Relaxed structures: Im-3m Ta(110) on F-43m InSb(110)

4 cells of Ta(110) on 1 of InSb(110), with [1-10] along [1-10]; the film is strained by −0.9% and −0.9% in the plane and +1.1% along its normal. The learned potential PET-MAD placed the film on the substrate, for up to three pairs of terminations. DFT then relaxed up to 6 Å on each side of the interface, with the rest of the substrate held and the rest of the film rigid, and the same atoms of each slab alone.

The strained slab of Im-3m Ta(110) alone (Ta20), relaxed in r2SCAN+rVV10:
20
Lattice="4.6157 0 0 0 6.5275 0 0 0 22.4" pbc="T T F"
Ta 2.286 0.038 6.608
Ta 4.593 1.67 6.609
Ta 2.286 3.302 6.608
Ta 4.593 4.934 6.608
Ta 4.594 0.038 8.863
Ta 2.287 1.67 8.863
Ta 4.594 3.302 8.863
Ta 2.287 4.934 8.863
Ta 2.287 0.038 11.202
Ta 4.594 1.67 11.202
Ta 2.287 3.302 11.202
Ta 4.594 4.933 11.202
Ta 4.596 0.037 13.584
Ta 2.288 1.669 13.584
Ta 4.596 3.301 13.584
Ta 2.288 4.933 13.584
Ta 2.292 0.036 15.816
Ta 4.6 1.668 15.816
Ta 2.292 3.3 15.816
Ta 4.6 4.931 15.816
